Relaxed structures from a DFT study of interstitial O near the interface of amorphous HfO2 on amorphous InGaZn4O7

They can include metastable forms and reference structures, such as a clean host or a free molecule. Learned potentials proposed many of the starting structures, and made any amorphous part.

A periodic cell (Ga22Hf80In22O315Zn88, charge -2), relaxed in HSE06:
527
Lattice="11 11 0 -11 11 0 0 0 26.5684" pbc="T T T"
O -6.588 8.607 0.051
O 4.4 8.615 0.138
O -0.056 7.096 0.543
O -0.036 18.097 0.53
O 2.948 17.482 0.592
O 2.944 6.504 0.663
O 6.813 8.909 0.828
In 1.45 2.506 0.858
O -4.206 8.948 0.889
O -1.24 9.479 0.885
In 1.522 13.494 0.881
O -1.255 20.459 0.872
Zn -3.662 7.076 1.105
Zn 0.221 10.76 1.105
Zn -3.609 18.038 1.088
Zn 0.136 21.804 1.054
O -4.869 5.496 1.327
Zn -8.151 8.4 1.304
O -4.842 16.523 1.311
O -9.114 10.008 1.363
Zn -5.057 12.768 1.393
O 1.309 15.476 1.413
O 1.299 4.473 1.461
Zn 2.888 8.406 1.47
O 5.221 10.939 1.534
O -5.827 10.966 1.467
Zn 5.935 12.779 1.549
O 1.929 10.018 1.623
In 8.003 10.446 1.555
In -2.98 10.478 1.55
Zn 4.378 17.052 1.898
O -0.123 1.571 2.038
Zn 4.429 6.054 1.973
O -0.096 12.573 2.034
Zn -7.665 11.075 2.131
O 7.902 12.409 2.125
Zn -0.835 7.865 2.196
Zn -0.829 18.894 2.193
Zn 3.418 11.112 2.288
O -3.146 12.4 2.258
Zn 5.62 9.04 2.433
Zn -5.441 9.188 2.471
O -8.355 12.869 2.459
O 2.679 12.925 2.523
O -5.559 14.18 2.583
O -2.111 4.082 2.748
Zn -4.068 4.41 2.703
O -6.777 7.862 2.74
O -2.092 15.091 2.697
Zn -4.069 15.355 2.697
O -2.535 18.149 2.729
Ga -1.706 2.313 2.842
O -2.58 7.184 2.788
Ga -1.678 13.336 2.769
O 4.245 7.827 2.895
O 5.527 14.068 2.952
Zn 1.495 5.184 3.201
Zn 1.396 16.209 3.153
O 7.123 9.756 3.497
O 3.483 5.429 3.601
O 0.139 6.526 3.645
O -3.925 9.941 3.559
O 3.404 16.507 3.558
Zn 1.015 1.855 3.729
Zn 0.993 12.854 3.745
In -7.23 14.214 3.711
O 0.105 17.55 3.656
In 3.651 14.344 3.846
O -0.749 9.156 3.918
O -0.697 20.198 3.928
O -6.981 10.558 3.971
In -1.961 16.693 4.131
In -1.957 5.67 4.177
O 4.058 10.798 4.185
O 1.779 3.547 4.409
Zn -2.782 8.644 4.448
Zn -5.192 11.231 4.384
O 1.575 14.622 4.358
Ga 3.682 18.169 4.438
O -0.925 1.9 4.541
Zn 5.982 11.01 4.492
O -1.051 12.85 4.507
Ga 3.613 7.039 4.64
O 2.222 8.401 4.551
Zn 8.315 8.747 4.609
O -3.915 15.864 4.617
O 2.215 19.366 4.604
O -3.928 4.849 4.674
Zn -0.844 10.923 4.736
Ga 0.44 7.973 4.76
Zn 10.132 10.971 4.78
Ga 0.424 18.971 4.788
Zn 6.403 14.053 4.94
O 7.2 12.364 5.046
O -5.973 13.079 5.044
O -9.655 11.322 5.104
O 1.282 11.312 5.11
Ga -8.218 10.055 5.176
Ga 2.777 10.06 5.216
O -5.908 7.477 5.528
Zn -4.616 14.358 5.519
O 4.551 13.967 5.633
O -2.722 7.155 5.698
O 5.059 7.385 5.716
O -2.716 18.155 5.69
Zn 1.132 4.697 5.899
O -0.858 4.98 5.852
Zn 1.034 15.671 5.939
O -0.972 15.941 5.867
Zn -4.527 6.151 6.019
O 8.879 10.303 6.099
O -2.08 10.397 6.124
Zn -1.41 14.04 6.104
Zn -4.47 17.144 6.072
Zn -1.332 3.086 6.209
O 2.451 6.119 6.234
O -4.95 10.866 6.358
O 2.32 17.008 6.445
O 0.118 7.949 6.564
O 5.844 10.784 6.589
O 0.065 18.913 6.576
Ga 1.242 1.369 6.651
Zn -5.625 8.992 6.709
Ga 1.216 12.328 6.689
Zn 4.684 12.396 6.686
Zn 5.311 8.944 6.829
Ga 7.661 11.62 6.758
Zn -6.297 12.298 6.779
O -3.207 13.406 6.756
O 0.606 3.041 6.941
O 3.204 9.405 6.919
O -7.61 9.586 6.871
O 0.482 13.97 6.94
O -5.595 15.529 6.914
Ga -3.286 11.496 6.956
O 8.205 13.433 7.228
In -1.449 6.548 7.339
In -1.526 17.539 7.339
Zn -0.791 9.565 7.384
O 2.877 12.059 7.417
O -8.108 12.154 7.436
Zn -0.817 20.573 7.386
Zn 3.751 5.329 7.508
Zn 2.003 7.684 7.574
O 5.62 16.203 7.554
Zn 3.723 16.296 7.575
O 0.127 0.322 7.676
O 0.122 11.29 7.745
Zn 1.865 18.517 7.679
O -3.306 16.482 8.045
O -2.914 5.379 8.272
O -4.665 8.304 8.284
In 6.865 14.594 8.302
O 6.359 8.249 8.387
In -4.382 14.654 8.447
Ga -8.311 10.446 8.46
Ga 2.673 10.441 8.497
O -5.718 13.019 8.514
O 5.309 13.12 8.474
O 7.697 11.188 8.644
Zn 0.721 3.94 8.743
Zn 0.699 14.894 8.736
O -0.079 5.702 8.755
O -1.586 8.403 8.759
O -3.297 11.208 8.759
O -0.259 16.595 8.751
O -1.577 19.361 8.76
O 1.437 20.105 8.794
O 2.699 4.156 8.906
O 3.512 6.9 8.869
O 1.464 9.082 8.914
O 2.646 15.138 8.965
O 3.39 17.942 8.983
Zn -7.654 13.341 9.208
Zn 3.421 13.365 9.204
Ga 0.271 0.935 9.416
In -4.365 6.327 9.405
Zn -6.367 8.342 9.408
Zn 5.808 11.478 9.375
Zn 4.656 8.346 9.517
Ga 0.288 11.928 9.475
O -6.786 10.241 9.599
O 4.226 10.245 9.589
Zn -5.229 11.507 9.6
In -4.233 17.455 9.629
O -0.192 2.619 9.815
In -3.321 9.261 9.794
In 7.728 9.346 9.753
O -8.933 11.739 9.829
O 2.083 11.778 9.845
O -0.269 13.604 9.825
O -5.612 15.898 10.064
In -0.094 8.95 10.31
Zn 8.221 12.343 10.342
In -0.048 19.956 10.296
Ga -0.756 5.951 10.428
O -0.858 10.907 10.424
O 10.133 10.887 10.351
Zn -2.733 12.311 10.443
O -3.614 14.097 10.425
O 7.372 14.119 10.409
O 5.323 16.01 10.383
In 3.341 5.513 10.464
In 3.307 16.517 10.534
Ga -0.703 16.934 10.478
O -4.912 7.943 10.751
O -2.583 6.17 10.875
O 6.084 7.984 10.89
O -2.55 17.122 10.899
O 6.901 10.98 11.022
O -4.1 10.965 11.1
O -6.932 13.09 11.059
O 4.06 13.106 11.076
O 0.524 18.151 11.096
O 0.435 7.163 11.18
Zn -5.419 14.335 11.375
Zn 5.582 14.335 11.358
O -2.088 8.902 11.501
In -7.648 10.971 11.53
In 3.381 11.019 11.52
O -2.06 19.882 11.473
Zn -2.607 4.317 11.579
Zn -2.563 15.266 11.637
O -0.592 4.573 11.682
O -0.572 15.568 11.73
Zn -0.252 2.648 11.76
Zn -0.231 13.636 11.777
O -9.394 9.819 11.942
O 3.702 6.955 12.043
O 1.641 9.856 11.968
O 2.309 4.625 12.079
O 2.276 15.625 12.148
Zn 2.045 7.991 12.16
Zn 9.408 10.642 12.204
O 3.7 17.918 12.179
Zn 2.059 18.974 12.205
Zn -1.585 10.632 12.259
O -1.919 12.613 12.309
O 9.075 12.603 12.255
Ga -5.78 7.926 12.42
Zn -8.273 13.685 12.38
Zn 2.745 13.695 12.42
Zn -2.685 7.361 12.501
Zn -2.707 18.411 12.537
Ga 5.165 7.967 12.573
O -6.278 9.691 12.572
O 4.723 9.759 12.598
Zn -4.643 10.782 12.945
Zn 6.395 10.798 12.878
O 1.014 1.85 12.974
Zn 0.513 5.511 13.028
O 1.016 12.861 12.997
Zn 0.578 16.452 13.093
O -5.857 15.017 13.177
O 5.148 14.985 13.237
O 6.535 7.041 13.431
O -4.471 7.079 13.414
O -2.814 4.124 13.536
O -7.247 11.904 13.467
O 3.722 11.96 13.479
Zn 3.465 5.096 13.639
O -2.821 15.116 13.57
Zn -9.962 10.882 13.688
Zn 1.076 10.88 13.686
Zn 3.512 16.133 13.652
O 1.401 7.147 13.786
O -4.459 12.626 13.789
O 6.545 12.609 13.772
Ga 8.262 13.291 13.807
O 1.368 18.145 13.808
Zn -4.502 5.122 13.927
O -1.448 6.682 13.882
O -0.791 9.997 13.896
Ga -2.734 13.286 13.867
O -1.476 17.689 13.901
O -0.81 20.999 13.861
Zn -4.515 16.1 13.973
Zn -0.255 8.143 14.325
O -3.85 9.627 14.318
O 7.154 9.61 14.273
Zn -0.271 19.148 14.33
O 2.954 3.184 14.388
O 2.951 14.213 14.439
O -0.073 4.292 14.627
Zn -6.928 10.251 14.624
Zn 4.085 10.285 14.604
O 4.508 8.212 14.727
Hf -6.195 13.233 14.682
Hf 4.814 13.257 14.673
O -0.076 15.289 14.661
O -6.507 8.264 14.867
O 2.195 9.749 14.921
O -8.842 9.752 14.915
Hf 1.123 2.712 14.975
Hf 1.129 13.705 14.994
O -1.702 12.552 15.196
O 9.272 12.554 15.16
Hf -1.73 5.274 15.331
Hf 8.722 10.363 15.349
Hf -1.731 16.278 15.348
O 3.094 5.763 15.447
Hf 2.575 7.729 15.419
Hf -2.257 10.346 15.386
Hf 2.563 18.736 15.445
Hf -4.505 7.876 15.517
Hf 6.497 7.859 15.518
O 3.097 16.78 15.47
O -3.746 5.918 15.588
O -10.057 11.888 15.608
O 0.964 11.874 15.614
O -3.747 16.908 15.62
O -6.225 11.71 16.042
O 4.78 11.703 16.028
O -5.905 14.776 16.043
O -2.524 8.365 16.109
O 5.092 14.772 16.08
O -2.547 19.373 16.098
O -2.816 3.793 16.24
O 0.64 7.977 16.159
O 0.621 18.987 16.174
O -2.812 14.784 16.251
O -0.762 10.021 16.647
O -3.457 11.48 16.568
O 7.535 11.476 16.559
O -0.786 21.03 16.613
O 1.829 3.322 16.803
O 1.817 14.323 16.827
Hf -9.726 10.289 16.861
Hf 1.3 10.283 16.863
O -5.598 6.573 17.033
O 5.372 6.569 17.02
O -5.092 9.112 17.048
O 5.863 9.105 17.009
Hf 3.381 4.634 17.124
O -1.188 6.04 17.119
Hf 3.385 15.627 17.128
O -1.196 17.05 17.138
O -8.136 8.774 17.233
O 2.892 8.762 17.205
Hf -2.269 13.088 17.23
Hf 8.724 13.091 17.208
Hf -4.412 4.738 17.365
Hf -4.415 15.72 17.374
Hf -0.948 19.066 17.442
Hf -0.913 8.046 17.457
Hf -5.148 11.079 17.677
Hf 5.843 11.073 17.664
O -0.75 3.525 18.045
O -9.08 11.701 18.081
O 1.936 11.698 18.087
O -0.752 14.52 18.059
Hf -6.522 7.943 18.176
Hf 4.467 7.931 18.186
O -0.87 1.052 18.301
O 2.97 6.22 18.325
O -0.857 12.048 18.313
O -3.762 13.861 18.339
O 7.241 13.861 18.327
O 2.985 17.221 18.332
Hf 0.897 2.308 18.511
Hf 0.907 13.303 18.515
O -6.124 15.256 18.502
O 4.891 15.281 18.518
O 0.27 20.412 18.648
O 0.323 9.391 18.651
O -3.312 5.83 18.759
O -3.331 16.812 18.756
O -2.248 8.661 18.924
O -2.283 19.664 18.911
O -6.28 9.887 18.968
O 4.728 9.88 18.972
O -3.511 11.281 19.029
O 7.48 11.275 19.021
O 2.313 3.791 19.214
Hf -1.438 5.1 19.184
O -5.915 12.485 19.225
O 5.088 12.485 19.214
O 2.325 14.79 19.218
Hf -1.453 16.094 19.187
O 0.296 6.848 19.335
O 0.325 17.869 19.357
Hf -1.643 10.602 19.57
Hf 9.351 10.602 19.561
O -5.376 7.421 19.827
O 5.619 7.412 19.833
Hf 1.846 5.674 20.079
Hf -6.825 14.217 20.089
Hf 4.19 14.223 20.082
Hf 1.857 16.675 20.077
Hf -3.34 7.654 20.273
Hf 7.648 7.661 20.277
Hf -3.8 12.975 20.327
Hf 7.205 12.977 20.309
O -2.346 3.62 20.361
Hf 1.068 8.771 20.372
O -2.35 14.623 20.381
Hf 1.05 19.749 20.353
O 0.624 1.987 20.518
O 0.632 12.988 20.522
O 2.75 7.569 20.619
O -8.611 10.287 20.572
O 2.395 10.312 20.581
Hf -6.652 10.958 20.564
Hf 4.356 10.967 20.561
O 2.744 18.557 20.645
O -0.052 4.666 20.725
O -0.059 15.663 20.718
O 8.975 12.107 20.846
O -2.012 6.386 20.939
O -2.019 12.113 20.856
O -2.006 17.397 20.911
O -0.127 10.335 21.054
O -5.112 14.409 21.104
O 5.891 14.394 21.12
O -0.133 21.323 21.053
O 3.566 4.993 21.181
O -7.681 12.649 21.187
O 3.335 12.664 21.183
O 3.567 15.973 21.203
O -2.651 9.502 21.289
O 8.338 9.494 21.284
O -4.847 11.505 21.433
O 6.157 11.506 21.438
Hf -0.999 2.722 21.567
Hf -0.983 13.724 21.564
Hf -6.304 7.361 21.664
Hf 4.678 7.374 21.668
Hf -9.431 11.691 21.837
O -6.272 9.421 21.881
O 4.719 9.43 21.887
Hf 1.591 11.722 21.854
O -4.28 7.949 22.14
O 6.707 7.948 22.145
O -0.042 7.986 22.064
O -0.048 18.976 22.059
O 1.404 5.946 22.314
O 1.397 16.918 22.308
Hf -0.778 16.879 22.445
Hf -0.763 5.877 22.457
O -5.255 5.865 22.654
O 5.7 5.871 22.66
Hf -4.383 10.008 22.688
Hf 6.615 10.002 22.685
O -3.169 13.515 22.66
O 7.864 13.536 22.66
Hf -1.109 9.855 22.845
Hf -1.114 20.844 22.849
O -0.159 1.159 22.936
O 1.77 3.285 23
O -9.387 9.725 23.021
O 1.633 9.731 23.006
O -0.153 12.135 22.958
O 1.692 14.213 22.955
Hf 6.53 15.042 22.978
Hf -4.46 15.064 22.959
Hf 2.987 4.71 23.144
Hf 2.923 15.628 23.127
O -0.683 3.935 23.182
O -0.728 14.937 23.183
O 3.569 18.3 23.349
O -2.722 5.456 23.449
O 3.549 7.272 23.361
O -2.75 16.489 23.39
Hf 1.537 18.704 23.443
Hf 1.526 7.718 23.465
O 8.281 10.88 23.526
O -2.713 10.872 23.553
O -6.372 14.478 23.633
O 4.603 14.471 23.664
O -2.16 8.253 23.786
O -8.666 11.992 23.789
O 2.405 11.991 23.792
O -2.184 19.272 23.791
Hf -3.876 7.058 24.088
Hf -3.899 18.064 24.097
O -5.264 11.585 24.228
O 5.721 11.633 24.268
Hf 0.557 2.466 24.484
O -0.033 6.718 24.476
O -4.916 8.877 24.47
O 6.048 8.89 24.472
Hf 0.518 13.452 24.514
O -0.042 17.716 24.454
Hf -3.255 12.495 24.633
O -0.206 9.647 24.73
Hf 7.768 12.475 24.65
O -0.233 20.66 24.739
Hf -6.952 12.881 24.846
O 2.462 16.663 24.818
Zn -1.86 4.115 24.872
O 2.473 5.672 24.877
Hf 4.08 12.878 24.918
Zn -1.877 15.143 24.88
Hf -9.17 10.425 25.021
Hf 1.854 10.441 24.989
O 7.153 14.53 24.966
O -3.815 14.58 24.952
O -1.454 2.108 25.086
O -1.468 13.087 25.1
O -5.388 6.102 25.26
O 5.589 6.126 25.262
O 2.157 8.426 25.279
O 2.133 19.393 25.268
Hf -7.081 7.146 25.419
Hf 3.899 7.169 25.482
O 2.406 2.885 25.621
Hf -1.145 8.086 25.645
O 2.382 13.906 25.603
Hf -1.149 19.081 25.644
O -0.003 4.102 25.727
O -7.326 11.013 25.721
O -0.037 15.113 25.701
O 3.668 11.019 25.782
O -2.804 6.979 25.911
O -2.783 17.927 25.877
O 0.797 0.887 26.035
Hf -5.424 10.181 26.023
Hf 5.58 10.172 26.059
O 0.829 11.864 26.062
Zn 5.899 15.373 26.243
O 7.334 11.296 26.258
O -3.693 11.363 26.294
Zn -5.1 15.393 26.253
Hf 1.096 5.632 26.402
O -5.869 13.583 26.351
Hf 1.087 16.632 26.355
O 5.08 13.6 26.507
